Relaxed structures: P63/mcm Hf5Ge3(10-10) on P63/mmc Al5C3N(0001)

2 cells of Hf5Ge3(10-10) on 10 of Al5C3N(0001), with [0001] along [1-100]; the film is strained by +4.8% and +4.6% in the plane and −3.0% along its normal. The learned potential PET-MAD placed the film on the substrate, for up to three pairs of terminations. DFT then relaxed up to 6 Å on each side of the interface, with the rest of the substrate held and the rest of the film rigid, and the same atoms of each slab alone.

The interface (100 Al, 60 C, 24 Ge, 40 Hf and 20 N atoms), relaxed in r2SCAN+rVV10:
244
Lattice="0 5.7543 0 -16.6113 0 0 0 0 46.08" pbc="T T F"
N -14.948 2.874 6.89
N -11.626 2.874 6.89
N -8.303 2.874 6.89
N -4.981 2.874 6.89
N -1.659 2.874 6.89
N -16.609 5.751 6.89
N -13.287 5.751 6.89
N -9.965 5.751 6.89
N -6.642 5.751 6.89
N -3.32 5.751 6.89
Al -14.949 0.956 7.029
Al -11.627 0.956 7.029
Al -8.304 0.956 7.029
Al -4.982 0.956 7.029
Al -1.66 0.956 7.029
Al -13.288 3.833 7.029
Al -9.965 3.833 7.029
Al -6.643 3.833 7.029
Al -3.321 3.833 7.029
Al 0.002 3.833 7.029
Al -14.949 2.873 8.921
Al -11.627 2.873 8.921
Al -8.304 2.873 8.921
Al -4.982 2.873 8.921
Al -1.66 2.873 8.921
Al -13.288 5.75 8.921
Al -9.965 5.75 8.921
Al -6.643 5.75 8.921
Al -3.321 5.75 8.921
Al 0.001 5.75 8.921
C -14.948 0.955 9.241
C -11.626 0.955 9.241
C -8.303 0.955 9.241
C -4.981 0.955 9.241
C -1.659 0.955 9.241
C -16.609 3.832 9.241
C -13.287 3.832 9.241
C -9.965 3.832 9.241
C -6.642 3.832 9.241
C -3.32 3.832 9.241
Al -14.95 0.959 11.152
Al -11.628 0.959 11.152
Al -8.305 0.959 11.152
Al -4.983 0.959 11.152
Al -1.661 0.959 11.152
Al -13.289 3.836 11.152
Al -9.966 3.836 11.152
Al -6.644 3.836 11.152
Al -3.322 3.836 11.152
Al 0 3.836 11.152
C -13.289 0 12.142
C -9.967 0 12.142
C -6.644 0 12.142
C -3.322 0 12.142
C 0 0 12.142
C -14.95 2.877 12.142
C -11.628 2.877 12.142
C -8.306 2.877 12.142
C -4.983 2.877 12.142
C -1.661 2.877 12.142
Al -13.289 1.918 13.134
Al -9.967 1.918 13.134
Al -6.644 1.918 13.134
Al -3.322 1.918 13.134
Al 0 1.918 13.134
Al -14.95 4.795 13.134
Al -11.628 4.795 13.134
Al -8.306 4.795 13.134
Al -4.983 4.795 13.134
Al -1.661 4.795 13.134
C -13.289 1.918 15.05
C -9.967 1.918 15.05
C -6.644 1.918 15.05
C -3.322 1.918 15.05
C 0 1.918 15.05
C -14.95 4.795 15.05
C -11.628 4.795 15.05
C -8.306 4.795 15.05
C -4.983 4.795 15.05
C -1.661 4.795 15.05
Al -13.289 0 15.341
Al -9.967 0 15.341
Al -6.644 0 15.341
Al -3.322 0 15.341
Al 0 0 15.341
Al -14.95 2.877 15.341
Al -11.628 2.877 15.341
Al -8.306 2.877 15.341
Al -4.983 2.877 15.341
Al -1.661 2.877 15.341
N -13.289 0 17.332
N -9.967 0 17.332
N -6.644 0 17.332
N -3.322 0 17.332
N 0 0 17.332
Al -13.289 1.918 17.332
Al -9.967 1.918 17.332
Al -6.644 1.918 17.332
Al -3.322 1.918 17.332
Al 0 1.918 17.332
N -14.95 2.877 17.332
N -11.628 2.877 17.332
N -8.306 2.877 17.332
N -4.983 2.877 17.332
N -1.661 2.877 17.332
Al -14.95 4.795 17.332
Al -11.628 4.795 17.332
Al -8.306 4.795 17.332
Al -4.983 4.795 17.332
Al -1.661 4.795 17.332
Al -13.289 0 19.322
Al -9.967 0 19.322
Al -6.644 0 19.322
Al -3.322 0 19.322
Al 0 0 19.322
Al -14.95 2.877 19.322
Al -11.628 2.877 19.322
Al -8.306 2.877 19.322
Al -4.983 2.877 19.322
Al -1.661 2.877 19.322
C -13.289 1.918 19.614
C -9.967 1.918 19.614
C -6.644 1.918 19.614
C -3.322 1.918 19.614
C 0 1.918 19.614
C -14.95 4.795 19.614
C -11.628 4.795 19.614
C -8.306 4.795 19.614
C -4.983 4.795 19.614
C -1.661 4.795 19.614
Al -13.223 1.907 21.538
Al -9.959 1.897 21.547
Al -6.686 1.898 21.533
Al -3.357 1.915 21.538
Al -16.559 1.984 21.519
Al -11.574 4.804 21.537
Al -8.307 4.766 21.546
Al -5.034 4.792 21.515
Al -1.678 4.757 21.535
Al -14.89 4.865 21.499
C -13.256 0.039 22.52
C -16.564 0.054 22.459
C -11.602 2.842 22.537
C -8.302 2.834 22.54
C -14.915 2.935 22.48
C -5.014 2.855 22.52
C -6.649 5.721 22.526
C -3.326 5.735 22.513
C -1.671 2.925 22.614
C -9.947 5.71 22.576
Al -1.57 0.952 23.407
Al -5.011 0.94 23.512
Al -14.992 1.068 23.535
Al -13.256 3.885 23.455
Al -3.511 3.865 23.519
Al -16.366 4.025 23.506
Al -11.568 0.885 23.624
Al -8.291 0.882 23.581
Al -9.969 3.75 23.571
Al -6.659 3.766 23.56
Al -1.578 3.062 25.01
C -1.595 1.179 25.305
C -13.31 3.958 25.347
Al -3.123 0.099 25.432
C -4.889 0.852 25.418
C -15.079 1.104 25.436
C -16.579 3.986 25.419
C -8.235 0.809 25.531
C -9.996 3.625 25.5
C -6.591 3.699 25.486
C -3.294 3.869 25.52
C -11.6 0.86 25.635
Al -13.494 0.107 25.652
Al -11.816 2.859 25.693
Al -8.24 2.747 25.76
Al -14.931 2.982 25.79
Al -6.527 5.611 25.754
Al -0.096 0.103 25.886
Al -4.931 2.743 25.95
Al -9.874 5.553 25.947
Hf -2.026 2.244 27.532
Hf -10.158 2.398 27.712
Hf -4.27 5.294 27.681
Hf -12.259 5.185 27.797
Hf -15.228 1.111 28.016
Hf -7.33 1.027 28.132
Hf -7.048 3.887 28.082
Hf -15.671 3.977 28.254
Ge -12.847 2.417 28.481
Ge -4.681 2.373 28.543
Ge -1.46 5.376 28.475
Ge -9.612 5.226 28.593
Ge -0.478 2.307 29.979
Ge -13.873 5.302 30.046
Ge -8.736 2.483 30.074
Ge -5.595 5.329 30.065
Hf -2.99 3.854 30.311
Hf -11.293 0.988 30.378
Hf -3.034 0.981 30.359
Hf -11.29 3.863 30.4
Hf -14.422 2.465 30.923
Hf -16.511 5.31 30.941
Hf -6.136 2.436 30.968
Hf -8.175 5.339 31.011
Ge -12.255 2.44 32.636
Hf -9.358 2.408 32.638
Ge -3.949 2.44 32.636
Hf -1.053 2.408 32.638
Hf -13.273 5.315 32.637
Ge -10.379 5.288 32.637
Hf -4.967 5.315 32.637
Ge -2.074 5.288 32.637
Hf -14.465 2.431 34.278
Hf -6.159 2.431 34.278
Hf -16.476 5.293 34.279
Hf -8.171 5.293 34.279
Hf -11.317 0.985 34.898
Hf -3.011 0.985 34.898
Hf -11.316 3.863 34.905
Hf -3.01 3.863 34.905
Ge -8.792 2.419 35.234
Ge -0.486 2.419 35.234
Ge -13.84 5.306 35.233
Ge -5.535 5.306 35.233
Ge -12.943 2.423 36.746
Ge -4.637 2.423 36.746
Ge -9.692 5.303 36.747
Ge -1.387 5.303 36.747
Hf -15.471 0.985 37.049
Hf -7.165 0.985 37.049
Hf -15.472 3.862 37.041
Hf -7.166 3.862 37.041
Hf -10.301 2.425 37.59
Hf -1.995 2.425 37.59
Hf -12.338 5.296 37.593
Hf -4.032 5.296 37.593
Ge -16.602 2.425 39.346
Hf -13.908 2.441 39.253
Ge -8.296 2.425 39.346
Hf -5.602 2.441 39.253
Ge -14.346 5.305 39.343
Hf -8.731 5.299 39.256
Ge -6.04 5.305 39.343
Hf -0.425 5.299 39.256

The strained slab of P63/mcm Hf5Ge3(10-10) alone (24 Ge and 40 Hf atoms), relaxed in r2SCAN+rVV10:
64
Lattice="0 5.7543 0 -16.6113 0 0 0 0 25.6" pbc="T T F"
Hf -10.02 2.418 7.072
Hf -1.714 2.418 7.072
Hf -12.353 5.299 7.072
Hf -4.048 5.299 7.072
Ge -12.822 2.42 7.339
Ge -4.516 2.42 7.338
Ge -9.552 5.297 7.339
Ge -1.246 5.297 7.339
Hf -15.339 0.981 7.441
Hf -7.034 0.981 7.441
Hf -15.34 3.858 7.443
Hf -7.034 3.858 7.443
Ge -8.585 2.418 9.326
Ge -0.279 2.418 9.326
Ge -13.788 5.299 9.326
Ge -5.483 5.299 9.326
Hf -11.186 0.981 9.519
Hf -2.881 0.981 9.519
Hf -11.187 3.858 9.512
Hf -2.881 3.858 9.512
Hf -14.233 2.421 10.094
Hf -5.927 2.421 10.094
Hf -16.446 5.296 10.095
Hf -8.14 5.296 10.095
Ge -12.124 2.434 11.858
Hf -9.228 2.403 11.86
Ge -3.819 2.434 11.858
Hf -0.923 2.403 11.86
Hf -13.143 5.31 11.859
Ge -10.249 5.283 11.859
Hf -4.837 5.31 11.859
Ge -1.944 5.283 11.859
Hf -14.335 2.426 13.5
Hf -6.029 2.426 13.5
Hf -16.346 5.288 13.501
Hf -8.041 5.288 13.501
Hf -11.187 0.98 14.12
Hf -2.881 0.98 14.12
Hf -11.186 3.857 14.127
Hf -2.88 3.857 14.127
Ge -8.662 2.414 14.457
Ge -0.356 2.414 14.457
Ge -13.71 5.301 14.455
Ge -5.405 5.301 14.455
Ge -12.813 2.418 15.968
Ge -4.507 2.418 15.968
Ge -9.562 5.298 15.969
Ge -1.257 5.298 15.969
Hf -15.341 0.98 16.271
Hf -7.035 0.98 16.271
Hf -15.341 3.857 16.264
Hf -7.036 3.857 16.264
Hf -10.171 2.42 16.812
Hf -1.865 2.42 16.812
Hf -12.208 5.291 16.815
Hf -3.902 5.291 16.815
Hf -13.778 2.436 18.475
Hf -5.472 2.436 18.475
Hf -8.601 5.293 18.478
Hf -0.295 5.293 18.478
Ge -16.472 2.42 18.569
Ge -8.166 2.42 18.569
Ge -14.216 5.3 18.565
Ge -5.91 5.3 18.565

The interface (100 Al, 60 C, 24 Ge, 40 Hf and 20 N atoms), relaxed in r2SCAN+rVV10:
244
Lattice="0 5.7543 0 -16.6113 0 0 0 0 46.08" pbc="T T F"
N -14.948 2.874 6.729
N -11.626 2.874 6.729
N -8.303 2.874 6.729
N -4.981 2.874 6.729
N -1.659 2.874 6.729
N -16.609 5.751 6.729
N -13.287 5.751 6.729
N -9.965 5.751 6.729
N -6.642 5.751 6.729
N -3.32 5.751 6.729
Al -14.949 0.956 6.868
Al -11.627 0.956 6.868
Al -8.304 0.956 6.868
Al -4.982 0.956 6.868
Al -1.66 0.956 6.868
Al -13.288 3.833 6.868
Al -9.965 3.833 6.868
Al -6.643 3.833 6.868
Al -3.321 3.833 6.868
Al 0.002 3.833 6.868
Al -14.949 2.873 8.759
Al -11.627 2.873 8.759
Al -8.304 2.873 8.759
Al -4.982 2.873 8.759
Al -1.66 2.873 8.759
Al -13.288 5.75 8.759
Al -9.965 5.75 8.759
Al -6.643 5.75 8.759
Al -3.321 5.75 8.759
Al 0.001 5.75 8.759
C -14.948 0.955 9.079
C -11.626 0.955 9.079
C -8.303 0.955 9.079
C -4.981 0.955 9.079
C -1.659 0.955 9.079
C -16.609 3.832 9.079
C -13.287 3.832 9.079
C -9.965 3.832 9.079
C -6.642 3.832 9.079
C -3.32 3.832 9.079
Al -14.95 0.959 10.991
Al -11.628 0.959 10.991
Al -8.305 0.959 10.991
Al -4.983 0.959 10.991
Al -1.661 0.959 10.991
Al -13.289 3.836 10.991
Al -9.966 3.836 10.991
Al -6.644 3.836 10.991
Al -3.322 3.836 10.991
Al 0 3.836 10.991
C -13.289 0 11.981
C -9.967 0 11.981
C -6.644 0 11.981
C -3.322 0 11.981
C 0 0 11.981
C -14.95 2.877 11.981
C -11.628 2.877 11.981
C -8.306 2.877 11.981
C -4.983 2.877 11.981
C -1.661 2.877 11.981
Al -13.289 1.918 12.972
Al -9.967 1.918 12.972
Al -6.644 1.918 12.972
Al -3.322 1.918 12.972
Al 0 1.918 12.972
Al -14.95 4.795 12.972
Al -11.628 4.795 12.972
Al -8.306 4.795 12.972
Al -4.983 4.795 12.972
Al -1.661 4.795 12.972
C -13.289 1.918 14.888
C -9.967 1.918 14.888
C -6.644 1.918 14.888
C -3.322 1.918 14.888
C 0 1.918 14.888
C -14.95 4.795 14.888
C -11.628 4.795 14.888
C -8.306 4.795 14.888
C -4.983 4.795 14.888
C -1.661 4.795 14.888
Al -13.289 0 15.18
Al -9.967 0 15.18
Al -6.644 0 15.18
Al -3.322 0 15.18
Al 0 0 15.18
Al -14.95 2.877 15.18
Al -11.628 2.877 15.18
Al -8.306 2.877 15.18
Al -4.983 2.877 15.18
Al -1.661 2.877 15.18
N -13.289 0 17.17
N -9.967 0 17.17
N -6.644 0 17.17
N -3.322 0 17.17
N 0 0 17.17
Al -13.289 1.918 17.17
Al -9.967 1.918 17.17
Al -6.644 1.918 17.17
Al -3.322 1.918 17.17
Al 0 1.918 17.17
N -14.95 2.877 17.17
N -11.628 2.877 17.17
N -8.306 2.877 17.17
N -4.983 2.877 17.17
N -1.661 2.877 17.17
Al -14.95 4.795 17.17
Al -11.628 4.795 17.17
Al -8.306 4.795 17.17
Al -4.983 4.795 17.17
Al -1.661 4.795 17.17
Al -13.289 0 19.161
Al -9.967 0 19.161
Al -6.644 0 19.161
Al -3.322 0 19.161
Al 0 0 19.161
Al -14.95 2.877 19.161
Al -11.628 2.877 19.161
Al -8.306 2.877 19.161
Al -4.983 2.877 19.161
Al -1.661 2.877 19.161
C -13.289 1.918 19.453
C -9.967 1.918 19.453
C -6.644 1.918 19.453
C -3.322 1.918 19.453
C 0 1.918 19.453
C -14.95 4.795 19.453
C -11.628 4.795 19.453
C -8.306 4.795 19.453
C -4.983 4.795 19.453
C -1.661 4.795 19.453
Al -13.274 1.878 21.367
Al -9.986 1.94 21.381
Al -6.612 1.928 21.372
Al -3.385 1.882 21.365
Al -16.599 1.99 21.363
Al -14.983 4.806 21.372
Al -11.608 4.817 21.381
Al -8.321 4.756 21.368
Al -1.599 4.759 21.365
Al -4.996 4.867 21.363
C -13.289 0.017 22.354
C -6.608 0.016 22.359
C -3.352 0.022 22.354
C -14.987 2.893 22.359
C -11.609 2.871 22.387
C -8.306 2.894 22.354
C -4.995 2.852 22.37
C -1.632 2.9 22.354
C -16.599 5.729 22.37
C -9.986 5.748 22.387
Al -1.64 0.959 23.243
Al -3.344 3.837 23.244
Al -8.283 0.932 23.283
Al -13.311 3.808 23.281
Al -14.986 1.005 23.361
Al -11.658 0.98 23.429
Al -9.936 3.857 23.43
Al -6.609 3.881 23.359
Al -5.019 0.976 23.511
Al -16.575 3.855 23.511
C -1.629 0.975 25.116
C -3.353 3.852 25.119
C -8.262 0.93 25.156
C -13.334 3.807 25.154
C -14.975 0.992 25.274
C -6.62 3.869 25.271
C -11.727 0.985 25.406
C -9.868 3.862 25.409
Al -8.188 2.793 25.463
Al -1.804 2.825 25.542
Al -13.405 5.67 25.458
Al -3.177 5.703 25.55
Al -9.951 0.113 25.647
C -4.942 0.969 25.625
Al -11.646 2.989 25.646
C -0.042 3.846 25.625
Al -0.003 0.149 25.776
Al -4.982 3.025 25.774
Al -14.843 2.831 25.893
Al -6.753 5.707 25.892
Hf -4.606 0.912 27.822
Hf -12.252 1.047 27.811
Hf -0.384 3.794 27.822
Hf -9.359 3.922 27.811
Ge -1.63 0.809 27.945
Ge -3.37 3.701 27.947
Ge -9.595 0.987 28.041
Ge -12.016 3.866 28.039
Hf -16.009 0.85 29.439
Hf -5.601 3.726 29.438
Hf -7.488 0.871 29.525
Hf -14.121 3.746 29.526
Hf -2.482 2.268 30.118
Hf -2.514 5.146 30.132
Hf -10.81 2.331 30.174
Hf -10.801 5.208 30.176
Ge -13.367 0.881 30.392
Ge -8.243 3.758 30.393
Ge -4.957 0.884 30.524
Ge -0.041 3.755 30.525
Ge -9.148 0.885 31.932
Ge -0.861 0.856 31.928
Ge -4.137 3.719 31.928
Ge -12.461 3.757 31.932
Hf -14.969 2.312 32.289
Hf -6.656 2.312 32.291
Hf -14.955 5.19 32.284
Hf -6.638 5.188 32.282
Hf -11.809 0.859 32.902
Hf -3.503 0.859 32.902
Hf -9.802 3.753 32.906
Hf -1.496 3.753 32.906
Ge -14.019 0.856 34.547
Hf -8.606 0.883 34.547
Ge -5.713 0.856 34.547
Hf -0.301 0.883 34.547
Hf -12.998 3.731 34.548
Hf -4.692 3.731 34.548
Ge -15.894 3.762 34.546
Ge -7.588 3.762 34.546
Hf -11.865 0.868 36.247
Hf -3.56 0.868 36.247
Hf -9.746 3.755 36.248
Hf -1.44 3.755 36.248
Hf -14.957 2.31 36.872
Hf -6.652 2.31 36.872
Hf -14.96 5.187 36.877
Hf -6.654 5.187 36.877
Ge -9.228 0.877 37.087
Ge -0.922 0.877 37.087
Ge -12.382 3.743 37.089
Ge -4.076 3.743 37.089
Ge -13.351 0.872 38.941
Ge -5.046 0.872 38.941
Ge -16.56 3.754 38.94
Ge -8.255 3.754 38.94
Hf -10.804 2.312 38.955
Hf -2.498 2.312 38.955
Hf -10.809 5.187 38.95
Hf -2.503 5.187 38.95
Hf -16.14 0.878 39.373
Hf -7.834 0.878 39.373
Hf -13.777 3.747 39.377
Hf -5.471 3.747 39.377

The strained slab of P63/mcm Hf5Ge3(10-10) alone (24 Ge and 40 Hf atoms), relaxed in r2SCAN+rVV10:
64
Lattice="0 5.7543 0 -16.6113 0 0 0 0 25.6" pbc="T T F"
Ge -9.759 0.931 7.025
Ge -1.453 0.931 7.025
Ge -11.851 3.807 7.024
Ge -3.546 3.807 7.024
Hf -12.487 0.928 7.131
Hf -4.182 0.928 7.131
Hf -9.123 3.811 7.132
Hf -0.817 3.811 7.132
Hf -15.975 0.931 8.699
Hf -7.669 0.931 8.699
Hf -13.941 3.805 8.699
Hf -5.636 3.805 8.699
Hf -10.805 2.369 9.303
Hf -2.499 2.369 9.303
Hf -10.805 5.246 9.305
Hf -2.499 5.246 9.305
Ge -13.338 0.931 9.653
Ge -5.032 0.931 9.653
Ge -16.578 3.807 9.654
Ge -8.272 3.807 9.654
Ge -9.178 0.933 11.124
Ge -0.872 0.933 11.124
Ge -12.432 3.804 11.123
Ge -4.126 3.804 11.123
Hf -14.958 2.369 11.485
Hf -6.652 2.369 11.485
Hf -14.957 5.247 11.478
Hf -6.651 5.247 11.478
Hf -11.809 0.921 12.096
Hf -3.503 0.921 12.096
Hf -9.802 3.814 12.099
Hf -1.496 3.814 12.099
Ge -14.019 0.918 13.74
Hf -8.607 0.945 13.74
Ge -5.713 0.918 13.74
Hf -0.301 0.945 13.74
Ge -15.894 3.824 13.74
Hf -12.998 3.792 13.741
Ge -7.588 3.824 13.74
Hf -4.692 3.792 13.741
Hf -11.866 0.93 15.441
Hf -3.56 0.93 15.441
Hf -9.746 3.817 15.442
Hf -1.44 3.817 15.442
Hf -14.957 2.372 16.066
Hf -6.652 2.372 16.066
Hf -14.96 5.249 16.071
Hf -6.655 5.249 16.071
Ge -9.228 0.939 16.281
Ge -0.922 0.939 16.281
Ge -12.382 3.804 16.283
Ge -4.076 3.804 16.283
Ge -13.352 0.934 18.134
Ge -5.046 0.934 18.134
Hf -10.804 2.373 18.149
Hf -2.498 2.373 18.149
Ge -16.561 3.815 18.134
Ge -8.255 3.815 18.134
Hf -10.809 5.249 18.144
Hf -2.503 5.249 18.144
Hf -16.14 0.939 18.567
Hf -7.834 0.939 18.567
Hf -13.777 3.808 18.571
Hf -5.471 3.808 18.571

The interface (100 Al, 60 C, 24 Ge, 40 Hf and 20 N atoms), relaxed in r2SCAN+rVV10:
244
Lattice="0 5.7543 0 -16.6113 0 0 0 0 46.08" pbc="T T F"
Al -14.951 2.876 6.806
Al -11.629 2.876 6.806
Al -8.306 2.876 6.806
Al -4.984 2.876 6.806
Al -1.662 2.876 6.806
Al -13.29 5.753 6.806
Al -9.967 5.753 6.806
Al -6.645 5.753 6.806
Al -3.323 5.753 6.806
Al -0.001 5.753 6.806
C -13.29 1.917 7.049
C -9.967 1.917 7.049
C -6.645 1.917 7.049
C -3.323 1.917 7.049
C 0 1.917 7.049
C -14.951 4.794 7.049
C -11.628 4.794 7.049
C -8.306 4.794 7.049
C -4.984 4.794 7.049
C -1.662 4.794 7.049
Al -16.608 1.916 8.991
Al -13.286 1.916 8.991
Al -9.963 1.916 8.991
Al -6.641 1.916 8.991
Al -3.319 1.916 8.991
Al -14.947 4.793 8.991
Al -11.624 4.793 8.991
Al -8.302 4.793 8.991
Al -4.98 4.793 8.991
Al -1.658 4.793 8.991
C -14.949 2.875 9.998
C -11.627 2.875 9.998
C -8.305 2.875 9.998
C -4.983 2.875 9.998
C -1.66 2.875 9.998
C -13.288 5.753 9.998
C -9.966 5.753 9.998
C -6.644 5.753 9.998
C -3.321 5.753 9.998
C 0.001 5.753 9.998
Al -14.95 0.958 10.982
Al -11.627 0.958 10.982
Al -8.305 0.958 10.982
Al -4.983 0.958 10.982
Al -1.661 0.958 10.982
Al -13.289 3.835 10.982
Al -9.966 3.835 10.982
Al -6.644 3.835 10.982
Al -3.322 3.835 10.982
Al 0 3.835 10.982
C -14.95 0.959 12.896
C -11.628 0.959 12.896
C -8.306 0.959 12.896
C -4.983 0.959 12.896
C -1.661 0.959 12.896
C -13.289 3.836 12.896
C -9.967 3.836 12.896
C -6.644 3.836 12.896
C -3.322 3.836 12.896
C 0 3.836 12.896
Al -13.289 0 13.188
Al -9.967 0 13.188
Al -6.644 0 13.188
Al -3.322 0 13.188
Al 0 0 13.188
Al -14.95 2.877 13.188
Al -11.628 2.877 13.188
Al -8.306 2.877 13.188
Al -4.983 2.877 13.188
Al -1.661 2.877 13.188
N -13.289 0 15.178
N -9.967 0 15.178
N -6.644 0 15.178
N -3.322 0 15.178
N 0 0 15.178
Al -14.95 0.959 15.178
Al -11.628 0.959 15.178
Al -8.306 0.959 15.178
Al -4.983 0.959 15.178
Al -1.661 0.959 15.178
N -14.95 2.877 15.178
N -11.628 2.877 15.178
N -8.306 2.877 15.178
N -4.983 2.877 15.178
N -1.661 2.877 15.178
Al -13.289 3.836 15.178
Al -9.967 3.836 15.178
Al -6.644 3.836 15.178
Al -3.322 3.836 15.178
Al 0 3.836 15.178
Al -13.289 0 17.169
Al -9.967 0 17.169
Al -6.644 0 17.169
Al -3.322 0 17.169
Al 0 0 17.169
Al -14.95 2.877 17.169
Al -11.628 2.877 17.169
Al -8.306 2.877 17.169
Al -4.983 2.877 17.169
Al -1.661 2.877 17.169
C -14.95 0.959 17.461
C -11.628 0.959 17.461
C -8.306 0.959 17.461
C -4.983 0.959 17.461
C -1.661 0.959 17.461
C -13.289 3.836 17.461
C -9.967 3.836 17.461
C -6.644 3.836 17.461
C -3.322 3.836 17.461
C 0 3.836 17.461
Al -14.95 0.959 19.376
Al -11.628 0.959 19.376
Al -8.306 0.959 19.376
Al -4.983 0.959 19.376
Al -1.661 0.959 19.376
Al -13.289 3.836 19.376
Al -9.967 3.836 19.376
Al -6.644 3.836 19.376
Al -3.322 3.836 19.376
Al 0 3.836 19.376
C -13.289 0 20.368
C -9.967 0 20.368
C -6.644 0 20.368
C -3.322 0 20.368
C 0 0 20.368
C -14.95 2.877 20.368
C -11.628 2.877 20.368
C -8.306 2.877 20.368
C -4.983 2.877 20.368
C -1.661 2.877 20.368
Al -13.284 1.941 21.329
Al -0.018 1.924 21.285
Al -14.962 4.821 21.312
Al -11.591 4.782 21.313
Al -9.974 1.894 21.396
Al -6.647 1.885 21.422
Al -3.297 1.926 21.405
Al -8.311 4.778 21.42
Al -4.978 4.761 21.409
Al -1.647 4.785 21.359
C -16.599 1.947 23.139
C -13.311 1.934 23.247
C -11.614 4.776 23.194
C -14.927 4.851 23.217
C -10.014 1.872 23.322
C -3.254 1.916 23.345
C -1.593 4.796 23.259
C -6.649 1.833 23.388
C -8.324 4.742 23.37
C -4.951 4.715 23.363
Al -13.198 5.75 23.431
Al -0.02 0.11 23.547
Al -15.026 2.903 23.478
Al -11.62 2.921 23.61
Al -1.554 2.898 23.63
Al -3.254 5.72 23.599
Al -8.346 2.801 23.677
Al -4.963 2.771 23.694
Al -6.637 5.648 23.704
Al -10.013 5.706 23.685
Al -13.407 1.952 25.22
Al -14.916 4.88 25.16
N -3.192 5.699 25.532
N -16.48 0.075 25.606
Al -3.052 1.831 25.569
N -11.8 2.85 25.65
N -1.46 2.91 25.64
N -14.914 3.027 25.57
Al -4.788 4.709 25.557
Al -1.517 4.806 25.637
Al -6.722 1.81 25.687
Al -10.111 1.859 25.677
N -8.401 2.753 25.654
Al -8.434 4.665 25.68
N -10.07 5.689 25.69
N -13.359 0.086 25.756
N -4.932 2.722 25.77
N -6.577 5.572 25.759
Al -16.439 1.952 26.015
Al -11.745 4.764 26.042
Hf -14.841 4.657 27.843
Hf -12.539 1.721 27.866
Hf -4.547 2.081 27.883
Hf -6.643 4.942 27.884
Hf -9.689 0.25 28.133
Hf -1.518 3.165 28.113
Hf -1.378 0.317 28.345
Hf -9.487 3.163 28.319
Ge -15.506 1.817 28.606
Ge -7.137 1.819 28.649
Ge -12.096 4.599 28.631
Ge -3.953 4.771 28.569
Ge -16.421 4.59 30.137
Ge -11.202 1.76 30.182
Ge -2.978 1.878 30.178
Ge -8.085 4.78 30.204
Hf -13.823 0.321 30.429
Hf -13.808 3.204 30.421
Hf -5.49 0.426 30.521
Hf -5.566 3.306 30.508
Hf -2.429 4.723 31.037
Hf -0.341 1.766 31.067
Hf -8.608 1.863 31.084
Hf -10.691 4.64 31.078
Ge -14.755 1.821 32.753
Hf -11.859 1.79 32.754
Ge -6.45 1.821 32.753
Hf -3.554 1.79 32.754
Hf -15.773 4.697 32.753
Ge -12.88 4.67 32.753
Hf -7.468 4.697 32.753
Ge -4.574 4.67 32.753
Hf -8.66 1.813 34.394
Hf -0.354 1.813 34.394
Hf -10.671 4.676 34.395
Hf -2.366 4.676 34.395
Hf -13.818 0.367 35.014
Hf -5.512 0.367 35.014
Hf -13.817 3.245 35.021
Hf -5.511 3.245 35.021
Ge -16.341 4.688 35.349
Ge -8.036 4.688 35.349
Ge -11.292 1.801 35.351
Ge -2.987 1.801 35.351
Ge -15.444 1.805 36.862
Ge -7.138 1.805 36.862
Ge -12.193 4.685 36.863
Ge -3.887 4.685 36.863
Hf -9.666 0.367 37.165
Hf -1.36 0.367 37.165
Hf -9.667 3.244 37.158
Hf -1.361 3.244 37.158
Hf -12.802 1.807 37.706
Hf -4.496 1.807 37.706
Hf -14.838 4.678 37.709
Hf -6.533 4.678 37.709
Hf -16.409 1.823 39.369
Hf -8.103 1.823 39.369
Hf -11.232 4.681 39.372
Hf -2.926 4.681 39.372
Ge -10.797 1.807 39.463
Ge -2.491 1.807 39.463
Ge -8.541 4.687 39.459
Ge -0.235 4.687 39.459
